Relaxed structures from a DFT study of an adlayer of acac on Ru(10-11)

They can include metastable forms and reference structures, such as a clean host or a free molecule. Learned potentials proposed many of the starting structures, and made any amorphous part.

A slab (C5H7O2Ru96), relaxed in rev-vdW-DF2 with the first 48 atoms held:
110
Lattice="12.7002 0 0 -2.2867 12.4927 0 0 0 27.5" pbc="T T F"
Ru -0.196 1.928 6
Ru 6.154 1.928 6
Ru 1.54 4.01 6
Ru 7.89 4.01 6
Ru 3.275 6.092 6
Ru 9.625 6.092 6
Ru -1.339 8.174 6
Ru 5.011 8.174 6
Ru 0.396 10.256 6
Ru 6.746 10.256 6
Ru 2.132 12.338 6
Ru 8.482 12.338 6
Ru 2.401 1.528 6.343
Ru 8.751 1.528 6.343
Ru 4.136 3.61 6.343
Ru 10.486 3.61 6.343
Ru -0.478 5.692 6.343
Ru 5.872 5.692 6.343
Ru 1.257 7.774 6.343
Ru 7.607 7.774 6.343
Ru 2.993 9.856 6.343
Ru 9.343 9.856 6.343
Ru -1.622 11.938 6.343
Ru 4.728 11.938 6.343
Ru 4.419 1.61 8.058
Ru 10.769 1.61 8.058
Ru -0.196 3.692 8.058
Ru 6.154 3.692 8.058
Ru 1.54 5.774 8.058
Ru 7.89 5.774 8.058
Ru 3.275 7.856 8.058
Ru 9.625 7.856 8.058
Ru -1.339 9.939 8.058
Ru 5.011 9.939 8.058
Ru 0.396 12.021 8.058
Ru 6.746 12.021 8.058
Ru 0.665 1.21 8.401
Ru 7.015 1.21 8.401
Ru 2.401 3.292 8.401
Ru 8.751 3.292 8.401
Ru 4.136 5.374 8.401
Ru 10.486 5.374 8.401
Ru -0.478 7.456 8.401
Ru 5.872 7.456 8.401
Ru 1.257 9.539 8.401
Ru 7.607 9.539 8.401
Ru 2.993 11.621 8.401
Ru 9.343 11.621 8.401
Ru 9.014 1.304 10.147
Ru -0.199 5.457 10.147
Ru 6.143 5.47 10.149
Ru 3.269 9.629 10.126
Ru 5 11.707 10.147
Ru 2.682 1.295 10.152
Ru 4.41 3.377 10.151
Ru 10.763 3.385 10.156
Ru 1.537 7.543 10.151
Ru 7.879 7.527 10.179
Ru 9.633 9.623 10.17
Ru -1.345 11.711 10.155
Ru 5.275 0.899 10.473
Ru 11.617 0.902 10.48
Ru 0.665 2.974 10.482
Ru 7.012 2.993 10.483
Ru 2.396 5.055 10.479
Ru 8.737 5.071 10.478
Ru 4.13 7.149 10.485
Ru 10.484 7.149 10.468
Ru -0.492 9.23 10.485
Ru 5.864 9.229 10.475
Ru 1.251 11.3 10.48
Ru 7.599 11.305 10.488
Ru 0.978 0.961 12.147
Ru 7.308 0.977 12.141
Ru 2.706 3.033 12.147
Ru 9.048 3.059 12.146
Ru 4.425 5.113 12.14
Ru 10.803 5.109 12.127
Ru -0.164 7.199 12.126
Ru 1.578 9.264 12.141
Ru 7.926 9.318 12.115
Ru 3.279 11.369 12.132
Ru 9.654 11.387 12.135
Ru 6.138 7.2 12.179
Ru 3.545 0.573 12.428
Ru 9.897 0.612 12.412
Ru 5.274 2.66 12.426
Ru 11.624 2.656 12.427
Ru 0.664 4.741 12.423
Ru 6.987 4.726 12.416
Ru 2.374 6.801 12.424
Ru -0.477 10.992 12.421
Ru 8.751 6.768 12.531
Ru 4.083 8.892 12.497
Ru 10.546 8.921 12.491
Ru 5.866 11.011 12.512
O 5.593 8.348 13.914
O 9.79 7.679 14.115
C 6.455 9.403 14.133
C 7.884 9.116 14.219
H 5.406 11.44 14.305
C 8.447 7.757 14.404
H 8.475 9.907 14.705
C 5.879 10.555 14.908
H 8.455 5.896 15.501
H 6.892 6.772 15.514
C 7.984 6.887 15.545
H 5.011 10.213 15.489
H 6.629 11.04 15.544
H 8.259 7.364 16.504

A slab (C5H7O2Ru96), relaxed in rev-vdW-DF2 with the first 48 atoms held:
110
Lattice="12.7002 0 0 -2.2867 12.4927 0 0 0 27.5" pbc="T T F"
Ru -0.196 1.928 6
Ru 6.154 1.928 6
Ru 1.54 4.01 6
Ru 7.89 4.01 6
Ru 3.275 6.092 6
Ru 9.625 6.092 6
Ru -1.339 8.174 6
Ru 5.011 8.174 6
Ru 0.396 10.256 6
Ru 6.746 10.256 6
Ru 2.132 12.338 6
Ru 8.482 12.338 6
Ru 2.401 1.528 6.343
Ru 8.751 1.528 6.343
Ru 4.136 3.61 6.343
Ru 10.486 3.61 6.343
Ru -0.478 5.692 6.343
Ru 5.872 5.692 6.343
Ru 1.257 7.774 6.343
Ru 7.607 7.774 6.343
Ru 2.993 9.856 6.343
Ru 9.343 9.856 6.343
Ru -1.622 11.938 6.343
Ru 4.728 11.938 6.343
Ru 4.419 1.61 8.058
Ru 10.769 1.61 8.058
Ru -0.196 3.692 8.058
Ru 6.154 3.692 8.058
Ru 1.54 5.774 8.058
Ru 7.89 5.774 8.058
Ru 3.275 7.856 8.058
Ru 9.625 7.856 8.058
Ru -1.339 9.939 8.058
Ru 5.011 9.939 8.058
Ru 0.396 12.021 8.058
Ru 6.746 12.021 8.058
Ru 0.665 1.21 8.401
Ru 7.015 1.21 8.401
Ru 2.401 3.292 8.401
Ru 8.751 3.292 8.401
Ru 4.136 5.374 8.401
Ru 10.486 5.374 8.401
Ru -0.478 7.456 8.401
Ru 5.872 7.456 8.401
Ru 1.257 9.539 8.401
Ru 7.607 9.539 8.401
Ru 2.993 11.621 8.401
Ru 9.343 11.621 8.401
Ru 9.037 1.291 10.145
Ru 6.145 5.454 10.141
Ru 3.277 9.627 10.139
Ru 4.996 11.707 10.105
Ru 2.679 1.293 10.154
Ru 4.412 3.38 10.151
Ru 10.767 3.378 10.153
Ru -0.202 5.463 10.151
Ru 1.538 7.541 10.163
Ru 7.868 7.558 10.171
Ru 9.607 9.629 10.157
Ru -1.347 11.709 10.152
Ru 5.269 0.903 10.468
Ru 11.63 0.897 10.479
Ru 0.664 2.978 10.479
Ru 7.013 2.986 10.471
Ru 2.396 5.067 10.486
Ru 8.737 5.074 10.471
Ru 4.133 7.145 10.488
Ru 10.459 7.151 10.48
Ru -0.496 9.222 10.475
Ru 5.858 9.222 10.506
Ru 1.255 11.306 10.47
Ru 7.594 11.301 10.491
Ru 0.973 0.947 12.145
Ru 7.337 0.952 12.125
Ru 2.706 3.031 12.138
Ru 9.057 3.045 12.133
Ru 10.796 5.122 12.138
Ru -0.176 7.203 12.135
Ru 1.562 9.308 12.117
Ru 3.309 11.363 12.115
Ru 9.659 11.379 12.143
Ru 4.439 5.083 12.15
Ru 6.157 7.188 12.223
Ru 7.904 9.285 12.22
Ru 3.545 0.571 12.426
Ru 9.913 0.614 12.42
Ru 5.286 2.63 12.416
Ru 11.629 2.665 12.429
Ru 0.656 4.742 12.421
Ru 7.043 4.701 12.414
Ru 8.781 6.798 12.435
Ru 10.488 8.904 12.422
Ru -0.483 10.986 12.424
Ru 2.354 6.759 12.489
Ru 5.861 11.076 12.481
Ru 4.158 8.967 12.616
O 6.756 9.89 13.913
O 3.654 7.416 13.966
C 4.856 6.763 14.213
C 5.98 7.654 14.305
C 5.641 9.11 14.254
H 4.022 4.805 14.73
H 6.84 7.353 14.921
C 4.736 5.555 15.108
H 5.712 5.071 15.249
H 4.743 10.75 15.363
C 4.96 9.68 15.491
H 4.02 9.154 15.705
H 4.364 5.907 16.088
H 5.638 9.561 16.355

A slab (C5H7O2Ru96), relaxed in rev-vdW-DF2 with the first 48 atoms held:
110
Lattice="12.7002 0 0 -2.2867 12.4927 0 0 0 27.5" pbc="T T F"
Ru -0.196 1.928 6
Ru 6.154 1.928 6
Ru 1.54 4.01 6
Ru 7.89 4.01 6
Ru 3.275 6.092 6
Ru 9.625 6.092 6
Ru -1.339 8.174 6
Ru 5.011 8.174 6
Ru 0.396 10.256 6
Ru 6.746 10.256 6
Ru 2.132 12.338 6
Ru 8.482 12.338 6
Ru 2.401 1.528 6.343
Ru 8.751 1.528 6.343
Ru 4.136 3.61 6.343
Ru 10.486 3.61 6.343
Ru -0.478 5.692 6.343
Ru 5.872 5.692 6.343
Ru 1.257 7.774 6.343
Ru 7.607 7.774 6.343
Ru 2.993 9.856 6.343
Ru 9.343 9.856 6.343
Ru -1.622 11.938 6.343
Ru 4.728 11.938 6.343
Ru 4.419 1.61 8.058
Ru 10.769 1.61 8.058
Ru -0.196 3.692 8.058
Ru 6.154 3.692 8.058
Ru 1.54 5.774 8.058
Ru 7.89 5.774 8.058
Ru 3.275 7.856 8.058
Ru 9.625 7.856 8.058
Ru -1.339 9.939 8.058
Ru 5.011 9.939 8.058
Ru 0.396 12.021 8.058
Ru 6.746 12.021 8.058
Ru 0.665 1.21 8.401
Ru 7.015 1.21 8.401
Ru 2.401 3.292 8.401
Ru 8.751 3.292 8.401
Ru 4.136 5.374 8.401
Ru 10.486 5.374 8.401
Ru -0.478 7.456 8.401
Ru 5.872 7.456 8.401
Ru 1.257 9.539 8.401
Ru 7.607 9.539 8.401
Ru 2.993 11.621 8.401
Ru 9.343 11.621 8.401
Ru 2.671 1.297 10.146
Ru -0.204 5.47 10.148
Ru 7.887 7.544 10.125
Ru -1.35 11.705 10.146
Ru 5.004 11.706 10.145
Ru 9.032 1.297 10.151
Ru 4.411 3.372 10.165
Ru 10.766 3.379 10.152
Ru 6.16 5.471 10.177
Ru 1.542 7.539 10.161
Ru 3.272 9.626 10.151
Ru 9.618 9.628 10.15
Ru 5.273 0.907 10.48
Ru 11.623 0.895 10.478
Ru 0.656 2.984 10.475
Ru 7.002 2.998 10.498
Ru 2.414 5.064 10.495
Ru 8.732 5.067 10.483
Ru 4.146 7.121 10.493
Ru 10.477 7.142 10.479
Ru -0.487 9.222 10.47
Ru 5.858 9.211 10.494
Ru 1.252 11.311 10.468
Ru 7.599 11.304 10.478
Ru 0.958 0.945 12.137
Ru 7.333 0.946 12.135
Ru 2.655 3.025 12.136
Ru 9.083 3.026 12.138
Ru 10.795 5.125 12.145
Ru -0.175 7.204 12.134
Ru 1.528 9.311 12.126
Ru 7.907 9.298 12.143
Ru 3.303 11.372 12.134
Ru 9.646 11.366 12.142
Ru 4.422 5.105 12.169
Ru 6.13 7.209 12.236
Ru 3.514 0.562 12.414
Ru 9.894 0.582 12.427
Ru 11.633 2.666 12.429
Ru 0.653 4.749 12.421
Ru 8.748 6.855 12.401
Ru 10.476 8.904 12.424
Ru -0.491 10.986 12.422
Ru 5.873 11 12.418
Ru 5.265 2.564 12.468
Ru 7.115 4.707 12.478
Ru 2.365 6.8 12.49
Ru 4.157 8.986 12.481
O 3.725 7.603 13.925
C 4.937 6.873 14.121
C 4.568 5.437 14.301
H 5.53 2.189 14.42
C 5.555 4.421 14.53
O 6.84 4.68 14.485
H 3.58 5.255 14.746
H 5.955 8.562 15.047
C 5.172 3.071 15.061
C 5.753 7.501 15.247
H 4.099 2.964 15.252
H 6.708 6.972 15.368
H 5.754 2.88 15.978
H 5.179 7.418 16.188

A slab (C5H7O2Ru96), relaxed in rev-vdW-DF2 with the first 48 atoms held:
110
Lattice="12.7002 0 0 -2.2867 12.4927 0 0 0 27.5" pbc="T T F"
Ru -0.196 1.928 6
Ru 6.154 1.928 6
Ru 1.54 4.01 6
Ru 7.89 4.01 6
Ru 3.275 6.092 6
Ru 9.625 6.092 6
Ru -1.339 8.174 6
Ru 5.011 8.174 6
Ru 0.396 10.256 6
Ru 6.746 10.256 6
Ru 2.132 12.338 6
Ru 8.482 12.338 6
Ru 2.401 1.528 6.343
Ru 8.751 1.528 6.343
Ru 4.136 3.61 6.343
Ru 10.486 3.61 6.343
Ru -0.478 5.692 6.343
Ru 5.872 5.692 6.343
Ru 1.257 7.774 6.343
Ru 7.607 7.774 6.343
Ru 2.993 9.856 6.343
Ru 9.343 9.856 6.343
Ru -1.622 11.938 6.343
Ru 4.728 11.938 6.343
Ru 4.419 1.61 8.058
Ru 10.769 1.61 8.058
Ru -0.196 3.692 8.058
Ru 6.154 3.692 8.058
Ru 1.54 5.774 8.058
Ru 7.89 5.774 8.058
Ru 3.275 7.856 8.058
Ru 9.625 7.856 8.058
Ru -1.339 9.939 8.058
Ru 5.011 9.939 8.058
Ru 0.396 12.021 8.058
Ru 6.746 12.021 8.058
Ru 0.665 1.21 8.401
Ru 7.015 1.21 8.401
Ru 2.401 3.292 8.401
Ru 8.751 3.292 8.401
Ru 4.136 5.374 8.401
Ru 10.486 5.374 8.401
Ru -0.478 7.456 8.401
Ru 5.872 7.456 8.401
Ru 1.257 9.539 8.401
Ru 7.607 9.539 8.401
Ru 2.993 11.621 8.401
Ru 9.343 11.621 8.401
Ru 9.023 1.302 10.146
Ru 10.752 3.383 10.138
Ru 7.885 7.547 10.149
Ru 1.524 7.551 10.147
Ru 5.007 11.704 10.147
Ru 2.669 1.278 10.162
Ru 4.424 3.392 10.158
Ru -0.198 5.459 10.158
Ru 6.149 5.465 10.153
Ru 3.274 9.623 10.153
Ru 9.617 9.628 10.155
Ru -1.345 11.722 10.158
Ru 5.266 0.904 10.474
Ru 11.638 0.914 10.505
Ru 0.657 2.964 10.49
Ru 6.997 2.981 10.484
Ru 2.394 5.061 10.481
Ru 8.743 5.058 10.477
Ru 4.124 7.146 10.478
Ru 10.487 7.148 10.47
Ru -0.482 9.241 10.484
Ru 5.87 9.226 10.48
Ru 1.249 11.312 10.475
Ru 7.607 11.312 10.479
Ru 7.319 0.947 12.136
Ru 9.041 3.031 12.141
Ru 2.695 3.073 12.103
Ru 4.455 5.152 12.143
Ru 10.753 5.165 12.129
Ru -0.181 7.207 12.135
Ru 6.182 7.212 12.14
Ru 1.561 9.283 12.148
Ru 7.915 9.285 12.144
Ru 3.313 11.35 12.133
Ru 9.642 11.359 12.148
Ru 0.985 0.971 12.265
Ru 3.634 0.546 12.444
Ru 9.867 0.568 12.413
Ru 7.013 4.747 12.425
Ru 2.387 6.83 12.415
Ru 8.743 6.83 12.426
Ru 4.131 8.897 12.431
Ru 10.485 8.905 12.427
Ru -0.476 10.968 12.418
Ru 5.867 10.988 12.423
Ru 5.293 2.645 12.484
Ru 11.56 2.663 12.471
Ru 0.685 4.765 12.479
O 4.101 1.819 14.084
O -0.005 3.424 14.067
C 2.921 2.605 14.158
C 1.732 1.704 14.265
C 0.379 2.157 14.383
H 1.935 0.784 14.834
H 3.914 4.361 14.941
H 11.112 1.692 15.171
C 3.049 3.719 15.174
H 2.148 4.347 15.191
H 12.317 0.382 15.352
C 12.168 1.469 15.375
H 3.201 3.28 16.177
H -0.291 1.837 16.388

A slab (C5H7O2Ru96), relaxed in rev-vdW-DF2 with the first 48 atoms held:
110
Lattice="12.7002 0 0 -2.2867 12.4927 0 0 0 27.5" pbc="T T F"
Ru -0.196 1.928 6
Ru 6.154 1.928 6
Ru 1.54 4.01 6
Ru 7.89 4.01 6
Ru 3.275 6.092 6
Ru 9.625 6.092 6
Ru -1.339 8.174 6
Ru 5.011 8.174 6
Ru 0.396 10.256 6
Ru 6.746 10.256 6
Ru 2.132 12.338 6
Ru 8.482 12.338 6
Ru 2.401 1.528 6.343
Ru 8.751 1.528 6.343
Ru 4.136 3.61 6.343
Ru 10.486 3.61 6.343
Ru -0.478 5.692 6.343
Ru 5.872 5.692 6.343
Ru 1.257 7.774 6.343
Ru 7.607 7.774 6.343
Ru 2.993 9.856 6.343
Ru 9.343 9.856 6.343
Ru -1.622 11.938 6.343
Ru 4.728 11.938 6.343
Ru 4.419 1.61 8.058
Ru 10.769 1.61 8.058
Ru -0.196 3.692 8.058
Ru 6.154 3.692 8.058
Ru 1.54 5.774 8.058
Ru 7.89 5.774 8.058
Ru 3.275 7.856 8.058
Ru 9.625 7.856 8.058
Ru -1.339 9.939 8.058
Ru 5.011 9.939 8.058
Ru 0.396 12.021 8.058
Ru 6.746 12.021 8.058
Ru 0.665 1.21 8.401
Ru 7.015 1.21 8.401
Ru 2.401 3.292 8.401
Ru 8.751 3.292 8.401
Ru 4.136 5.374 8.401
Ru 10.486 5.374 8.401
Ru -0.478 7.456 8.401
Ru 5.872 7.456 8.401
Ru 1.257 9.539 8.401
Ru 7.607 9.539 8.401
Ru 2.993 11.621 8.401
Ru 9.343 11.621 8.401
Ru 2.68 1.304 10.126
Ru 4.401 3.386 10.114
Ru 6.152 5.458 10.146
Ru 3.268 9.614 10.15
Ru -1.356 11.717 10.147
Ru 9.01 1.302 10.163
Ru 10.764 3.381 10.154
Ru -0.204 5.458 10.152
Ru 1.529 7.544 10.159
Ru 7.886 7.546 10.153
Ru 9.615 9.63 10.154
Ru 5.014 11.73 10.152
Ru 5.263 0.91 10.484
Ru 11.613 0.897 10.484
Ru 0.662 2.974 10.473
Ru 6.998 2.979 10.496
Ru 2.397 5.074 10.471
Ru 8.753 5.064 10.479
Ru 10.482 7.144 10.483
Ru 4.123 7.151 10.475
Ru -0.453 9.228 10.508
Ru 5.857 9.236 10.488
Ru 1.245 11.302 10.479
Ru 7.587 11.31 10.494
Ru 0.989 0.96 12.136
Ru 2.704 3.047 12.127
Ru 9.063 3.054 12.146
Ru 4.466 5.11 12.136
Ru 10.796 5.116 12.148
Ru -0.197 7.192 12.15
Ru 6.168 7.209 12.131
Ru 7.915 9.277 12.149
Ru 3.324 11.355 12.074
Ru 7.288 0.98 12.198
Ru 1.573 9.27 12.206
Ru 9.641 11.375 12.15
Ru 9.899 0.593 12.421
Ru 11.626 2.655 12.428
Ru 0.662 4.731 12.421
Ru 7.031 4.771 12.423
Ru 2.381 6.758 12.415
Ru 8.745 6.829 12.428
Ru 10.475 8.909 12.427
Ru -0.515 10.988 12.414
Ru 5.933 10.995 12.447
Ru 3.521 0.552 12.536
Ru 5.27 2.725 12.501
Ru 4.139 8.841 12.46
O 6.045 1.462 13.985
O 2.925 9.608 14.031
C 3.385 10.928 14.116
C 2.337 11.961 14.244
C 4.845 0.89 14.359
H 5.515 10.513 14.531
H 1.411 11.59 14.711
C 4.635 11.066 14.963
H 4.906 12.115 15.128
H 4.131 2.727 15.254
C 4.149 1.649 15.467
H 3.116 1.299 15.596
H 4.472 10.57 15.937
H 4.696 1.486 16.413

A slab (C10H14O4Ru96), relaxed in rev-vdW-DF2 with the first 48 atoms held:
124
Lattice="12.7002 0 0 -2.2867 12.4927 0 0 0 27.5" pbc="T T F"
Ru -0.196 1.928 6
Ru 6.154 1.928 6
Ru 1.54 4.01 6
Ru 7.89 4.01 6
Ru 3.275 6.092 6
Ru 9.625 6.092 6
Ru -1.339 8.174 6
Ru 5.011 8.174 6
Ru 0.396 10.256 6
Ru 6.746 10.256 6
Ru 2.132 12.338 6
Ru 8.482 12.338 6
Ru 2.401 1.528 6.343
Ru 8.751 1.528 6.343
Ru 4.136 3.61 6.343
Ru 10.486 3.61 6.343
Ru -0.478 5.692 6.343
Ru 5.872 5.692 6.343
Ru 1.257 7.774 6.343
Ru 7.607 7.774 6.343
Ru 2.993 9.856 6.343
Ru 9.343 9.856 6.343
Ru -1.622 11.938 6.343
Ru 4.728 11.938 6.343
Ru 4.419 1.61 8.058
Ru 10.769 1.61 8.058
Ru -0.196 3.692 8.058
Ru 6.154 3.692 8.058
Ru 1.54 5.774 8.058
Ru 7.89 5.774 8.058
Ru 3.275 7.856 8.058
Ru 9.625 7.856 8.058
Ru -1.339 9.939 8.058
Ru 5.011 9.939 8.058
Ru 0.396 12.021 8.058
Ru 6.746 12.021 8.058
Ru 0.665 1.21 8.401
Ru 7.015 1.21 8.401
Ru 2.401 3.292 8.401
Ru 8.751 3.292 8.401
Ru 4.136 5.374 8.401
Ru 10.486 5.374 8.401
Ru -0.478 7.456 8.401
Ru 5.872 7.456 8.401
Ru 1.257 9.539 8.401
Ru 7.607 9.539 8.401
Ru 2.993 11.621 8.401
Ru 9.343 11.621 8.401
Ru 2.677 1.303 10.148
Ru 9.017 1.3 10.14
Ru -0.2 5.459 10.12
Ru 1.534 7.541 10.143
Ru 3.255 9.635 10.115
Ru 4.407 3.357 10.176
Ru 10.769 3.382 10.152
Ru 6.154 5.472 10.169
Ru 7.882 7.531 10.18
Ru 9.636 9.619 10.168
Ru -1.348 11.707 10.152
Ru 5.002 11.711 10.15
Ru 5.269 0.904 10.472
Ru 11.619 0.894 10.476
Ru 0.665 2.978 10.483
Ru 7.013 2.998 10.47
Ru 2.396 5.057 10.472
Ru 8.73 5.07 10.48
Ru 4.127 7.146 10.495
Ru 10.488 7.142 10.466
Ru -0.489 9.229 10.476
Ru 5.858 9.232 10.473
Ru 1.255 11.313 10.481
Ru 7.605 11.297 10.488
Ru 0.964 0.948 12.142
Ru 7.325 0.958 12.124
Ru 9.064 3.049 12.127
Ru 4.447 5.141 12.108
Ru 10.821 5.09 12.123
Ru -0.17 7.195 12.112
Ru 1.576 9.277 12.135
Ru 7.933 9.314 12.118
Ru 3.281 11.382 12.136
Ru 9.661 11.378 12.137
Ru 2.672 3.028 12.182
Ru 6.148 7.22 12.16
Ru 3.526 0.554 12.415
Ru 9.903 0.605 12.408
Ru 11.606 2.631 12.422
Ru -0.475 10.986 12.418
Ru 5.282 2.6 12.533
Ru 0.618 4.72 12.497
Ru 7.057 4.735 12.479
Ru 2.375 6.814 12.51
Ru 8.756 6.758 12.532
Ru 4.102 8.93 12.48
Ru 10.554 8.909 12.49
Ru 5.87 11 12.511
O 2.119 4.173 13.922
O 5.582 8.333 13.935
O 6.318 3.518 14.121
C 2.977 5.235 14.129
O 9.793 7.668 14.109
C 6.453 9.385 14.146
C 4.409 4.954 14.21
C 7.882 9.1 14.223
H 1.919 7.261 14.31
H 5.422 11.431 14.313
C 4.973 3.595 14.401
C 8.45 7.741 14.403
H 4.995 5.755 14.686
H 8.474 9.891 14.708
C 2.408 6.388 14.911
C 5.89 10.546 14.917
H 4.973 1.738 15.505
H 3.415 2.622 15.517
C 4.508 2.733 15.548
H 8.435 5.87 15.492
H 1.554 6.044 15.513
H 3.171 6.88 15.527
H 5.022 10.215 15.506
H 6.648 11.027 15.547
H 6.912 6.808 15.577
C 8.008 6.88 15.56
H 4.786 3.211 16.506
H 8.34 7.34 16.509

A slab (C10H14O4Ru96), relaxed in rev-vdW-DF2 with the first 48 atoms held:
124
Lattice="12.7002 0 0 -2.2867 12.4927 0 0 0 27.5" pbc="T T F"
Ru -0.196 1.928 6
Ru 6.154 1.928 6
Ru 1.54 4.01 6
Ru 7.89 4.01 6
Ru 3.275 6.092 6
Ru 9.625 6.092 6
Ru -1.339 8.174 6
Ru 5.011 8.174 6
Ru 0.396 10.256 6
Ru 6.746 10.256 6
Ru 2.132 12.338 6
Ru 8.482 12.338 6
Ru 2.401 1.528 6.343
Ru 8.751 1.528 6.343
Ru 4.136 3.61 6.343
Ru 10.486 3.61 6.343
Ru -0.478 5.692 6.343
Ru 5.872 5.692 6.343
Ru 1.257 7.774 6.343
Ru 7.607 7.774 6.343
Ru 2.993 9.856 6.343
Ru 9.343 9.856 6.343
Ru -1.622 11.938 6.343
Ru 4.728 11.938 6.343
Ru 4.419 1.61 8.058
Ru 10.769 1.61 8.058
Ru -0.196 3.692 8.058
Ru 6.154 3.692 8.058
Ru 1.54 5.774 8.058
Ru 7.89 5.774 8.058
Ru 3.275 7.856 8.058
Ru 9.625 7.856 8.058
Ru -1.339 9.939 8.058
Ru 5.011 9.939 8.058
Ru 0.396 12.021 8.058
Ru 6.746 12.021 8.058
Ru 0.665 1.21 8.401
Ru 7.015 1.21 8.401
Ru 2.401 3.292 8.401
Ru 8.751 3.292 8.401
Ru 4.136 5.374 8.401
Ru 10.486 5.374 8.401
Ru -0.478 7.456 8.401
Ru 5.872 7.456 8.401
Ru 1.257 9.539 8.401
Ru 7.607 9.539 8.401
Ru 2.993 11.621 8.401
Ru 9.343 11.621 8.401
Ru 9.018 1.314 10.149
Ru 4.396 3.393 10.146
Ru 10.768 3.379 10.142
Ru -0.202 5.463 10.12
Ru 1.533 7.544 10.12
Ru 3.27 9.621 10.142
Ru 4.987 11.714 10.149
Ru 2.691 1.302 10.178
Ru 6.146 5.447 10.178
Ru 7.898 7.535 10.169
Ru 9.616 9.629 10.157
Ru -1.334 11.695 10.169
Ru 5.266 0.916 10.476
Ru 11.633 0.895 10.486
Ru 0.657 2.975 10.472
Ru 6.99 2.983 10.476
Ru 2.391 5.065 10.49
Ru 8.75 5.065 10.462
Ru 4.134 7.146 10.472
Ru 10.478 7.147 10.482
Ru -0.488 9.228 10.482
Ru 5.87 9.217 10.486
Ru 1.249 11.302 10.462
Ru 7.59 11.317 10.478
Ru 0.946 0.931 12.117
Ru 7.293 0.979 12.146
Ru 9.05 3.031 12.121
Ru 10.807 5.127 12.115
Ru -0.138 7.173 12.134
Ru 6.197 7.23 12.117
Ru 1.558 9.267 12.115
Ru 7.918 9.293 12.137
Ru 3.304 11.373 12.121
Ru 9.64 11.359 12.137
Ru 2.688 3.062 12.173
Ru 4.415 5.133 12.173
Ru 9.86 0.558 12.411
Ru 5.266 2.668 12.408
Ru 10.488 8.902 12.414
Ru 5.881 11.022 12.411
Ru 3.601 0.583 12.536
Ru 11.612 2.65 12.51
Ru 7.018 4.681 12.535
Ru 0.642 4.77 12.493
Ru 2.366 6.838 12.492
Ru 8.819 6.827 12.492
Ru 4.14 8.922 12.51
Ru -0.472 10.918 12.492
O 1.478 3.408 13.919
O 3.857 6.261 13.918
C 0.596 2.367 14.136
O 8.054 5.583 14.124
C 4.723 7.316 14.137
O 0.613 11.895 14.124
C 1.138 1.015 14.224
C 6.15 7.026 14.224
H 11.1 3.018 14.308
H 3.675 9.353 14.308
C 2.579 0.711 14.405
C 6.709 5.664 14.405
H 0.469 0.29 14.71
H 6.744 7.815 14.71
C 12.058 2.725 14.911
C 4.147 8.469 14.912
H 4.411 1.061 15.498
C 3.346 1.329 15.548
H 3.247 2.423 15.517
H -0.468 3.646 15.487
H 6.704 3.803 15.505
H 5.145 4.685 15.509
C 6.238 4.797 15.548
H 3.278 8.128 15.494
H 4.899 8.951 15.548
H 11.725 1.901 15.554
H 2.936 0.966 16.509
H 6.508 5.273 16.509
